Relaxed structures: CaPd2GeSi

Superlattices of CaPd2GeSi and CaPd2SnSi were built with (001) interfaces. Each has n planes of Ge and then n of Sn, and n was varied. Each stands free: its atoms and lattice relaxed, so the two kinds of layer share one in-plane lattice. The two pure crystals are given unstrained, in the same structure.

CaPd2GeSi (I4mm), relaxed in PBEsol:
{"group": "I4mm", "cell": {"a": 4.2, "c": 10.013}, "sites": [["Ca", "2a", 0, 0, 0.9999], ["Ge", "2a", 0, 0, 0.6169], ["Pd", "4b", 0, 0.5, 0.2548], ["Si", "2a", 0, 0, 0.3739]]}

CaPd2GeSi (I4mm), relaxed in HSE06:
{"group": "I4mm", "cell": {"a": 4.271, "c": 9.909}, "sites": [["Ca", "2a", 0, 0, 0], ["Ge", "2a", 0, 0, 0.6184], ["Pd", "4b", 0, 0.5, 0.255], ["Si", "2a", 0, 0, 0.3718]]}

CaPd2GeSi (I4mm), relaxed in HISS:
{"group": "I4mm", "cell": {"a": 4.276, "c": 9.828}, "sites": [["Ca", "2a", 0, 0, 0.0001], ["Ge", "2a", 0, 0, 0.6183], ["Pd", "4b", 0, 0.5, 0.255], ["Si", "2a", 0, 0, 0.3718]]}

Ca2Pd4SnGeSi2 (P4mm), 1 + 1 superlattice, relaxed in PBEsol:
{"group": "P4mm", "cell": {"a": 4.279, "c": 10.158}, "sites": [["Ca", "1a", 0, 0, 0.9869], ["Ca", "1b", 0.5, 0.5, 0.5037], ["Ge", "1a", 0, 0, 0.6188], ["Pd", "2c", 0, 0.5, 0.2701], ["Pd", "2c", 0, 0.5, 0.7492], ["Si", "1a", 0, 0, 0.3785], ["Si", "1b", 0.5, 0.5, 0.8581], ["Sn", "1b", 0.5, 0.5, 0.1161]]}

Ca2Pd4SnGeSi2 (P4mm), 1 + 1 superlattice, relaxed in HSE06:
{"group": "P4mm", "cell": {"a": 4.348, "c": 10.063}, "sites": [["Ca", "1a", 0, 0, 0.9887], ["Ca", "1b", 0.5, 0.5, 0.5036], ["Ge", "1a", 0, 0, 0.62], ["Pd", "2c", 0, 0.5, 0.2699], ["Pd", "2c", 0, 0.5, 0.7496], ["Si", "1a", 0, 0, 0.3765], ["Si", "1b", 0.5, 0.5, 0.8556], ["Sn", "1b", 0.5, 0.5, 0.1173]]}

Ca2Pd4SnGeSi2 (P4mm), 1 + 1 superlattice, relaxed in HISS:
{"group": "P4mm", "cell": {"a": 4.348, "c": 10.006}, "sites": [["Ca", "1a", 0, 0, 0.9889], ["Ca", "1b", 0.5, 0.5, 0.5035], ["Ge", "1a", 0, 0, 0.62], ["Pd", "2c", 0, 0.5, 0.2697], ["Pd", "2c", 0, 0.5, 0.7495], ["Si", "1a", 0, 0, 0.3767], ["Si", "1b", 0.5, 0.5, 0.8556], ["Sn", "1b", 0.5, 0.5, 0.1173]]}

Ca2Pd4SnGeSi2 (P4mm), 2 + 2 superlattice, relaxed in r2SCAN:
{"group": "P4mm", "cell": {"a": 4.308, "c": 20.427}, "sites": [["Ca", "1a", 0, 0, 0.5067], ["Ca", "1a", 0, 0, 0.9886], ["Ca", "1b", 0.5, 0.5, 0.2481], ["Ca", "1b", 0.5, 0.5, 0.7473], ["Ge", "1a", 0, 0, 0.8044], ["Ge", "1b", 0.5, 0.5, 0.564], ["Pd", "2c", 0, 0.5, 0.1302], ["Pd", "2c", 0, 0.5, 0.3897], ["Pd", "2c", 0, 0.5, 0.6293], ["Pd", "2c", 0, 0.5, 0.8699], ["Si", "1a", 0, 0, 0.1834], ["Si", "1a", 0, 0, 0.6849], ["Si", "1b", 0.5, 0.5, 0.444], ["Si", "1b", 0.5, 0.5, 0.9243], ["Sn", "1a", 0, 0, 0.3131], ["Sn", "1b", 0.5, 0.5, 0.0536]]}

Ca2Pd4SnGeSi2 (P4mm), 2 + 2 superlattice, relaxed in PBEsol:
{"group": "P4mm", "cell": {"a": 4.276, "c": 20.337}, "sites": [["Ca", "1a", 0, 0, 0.5066], ["Ca", "1a", 0, 0, 0.9888], ["Ca", "1b", 0.5, 0.5, 0.2481], ["Ca", "1b", 0.5, 0.5, 0.7473], ["Ge", "1a", 0, 0, 0.8046], ["Ge", "1b", 0.5, 0.5, 0.5641], ["Pd", "2c", 0, 0.5, 0.1303], ["Pd", "2c", 0, 0.5, 0.3896], ["Pd", "2c", 0, 0.5, 0.6292], ["Pd", "2c", 0, 0.5, 0.8699], ["Si", "1a", 0, 0, 0.1835], ["Si", "1a", 0, 0, 0.6849], ["Si", "1b", 0.5, 0.5, 0.444], ["Si", "1b", 0.5, 0.5, 0.9244], ["Sn", "1a", 0, 0, 0.3127], ["Sn", "1b", 0.5, 0.5, 0.0533]]}

Ca2Pd4SnGeSi2 (P4mm), 2 + 2 superlattice, relaxed in HSE06:
{"group": "P4mm", "cell": {"a": 4.348, "c": 20.127}, "sites": [["Ca", "1a", 0, 0, 0.5066], ["Ca", "1a", 0, 0, 0.9898], ["Ca", "1b", 0.5, 0.5, 0.249], ["Ca", "1b", 0.5, 0.5, 0.7473], ["Ge", "1a", 0, 0, 0.8055], ["Ge", "1b", 0.5, 0.5, 0.5646], ["Pd", "2c", 0, 0.5, 0.1302], ["Pd", "2c", 0, 0.5, 0.3895], ["Pd", "2c", 0, 0.5, 0.6293], ["Pd", "2c", 0, 0.5, 0.8701], ["Si", "1a", 0, 0, 0.1821], ["Si", "1a", 0, 0, 0.6837], ["Si", "1b", 0.5, 0.5, 0.4426], ["Si", "1b", 0.5, 0.5, 0.9233], ["Sn", "1a", 0, 0, 0.3134], ["Sn", "1b", 0.5, 0.5, 0.0542]]}

Ca2Pd4SnGeSi2 (P4mm), 2 + 2 superlattice, relaxed in HISS:
{"group": "P4mm", "cell": {"a": 4.355, "c": 19.962}, "sites": [["Ca", "1a", 0, 0, 0.5067], ["Ca", "1a", 0, 0, 0.9899], ["Ca", "1b", 0.5, 0.5, 0.2494], ["Ca", "1b", 0.5, 0.5, 0.7472], ["Ge", "1a", 0, 0, 0.8055], ["Ge", "1b", 0.5, 0.5, 0.5647], ["Pd", "2c", 0, 0.5, 0.1301], ["Pd", "2c", 0, 0.5, 0.3895], ["Pd", "2c", 0, 0.5, 0.6293], ["Pd", "2c", 0, 0.5, 0.87], ["Si", "1a", 0, 0, 0.1819], ["Si", "1a", 0, 0, 0.6836], ["Si", "1b", 0.5, 0.5, 0.4425], ["Si", "1b", 0.5, 0.5, 0.9231], ["Sn", "1a", 0, 0, 0.3136], ["Sn", "1b", 0.5, 0.5, 0.0543]]}

CaPd2SnSi (I4mm), relaxed in PBEsol:
{"group": "I4mm", "cell": {"a": 4.307, "c": 10.501}, "sites": [["Ca", "2a", 0, 0, 0.9913], ["Pd", "4b", 0, 0.5, 0.2639], ["Si", "2a", 0, 0, 0.3651], ["Sn", "2a", 0, 0, 0.6161]]}

CaPd2SnSi (I4mm), relaxed in HSE06:
{"group": "I4mm", "cell": {"a": 4.405, "c": 10.303}, "sites": [["Ca", "2a", 0, 0, 0.9939], ["Pd", "4b", 0, 0.5, 0.2637], ["Si", "2a", 0, 0, 0.3608], ["Sn", "2a", 0, 0, 0.6181]]}

CaPd2SnSi (I4mm), relaxed in HISS (doubtful: it relaxed to a cell whose proportions differ from the given one's by over 8%):
{"group": "I4mm", "cell": {"a": 4.473, "c": 9.978}, "sites": [["Ca", "2a", 0, 0, 0.9968], ["Pd", "4b", 0, 0.5, 0.2639], ["Si", "2a", 0, 0, 0.3564], ["Sn", "2a", 0, 0, 0.6193]]}
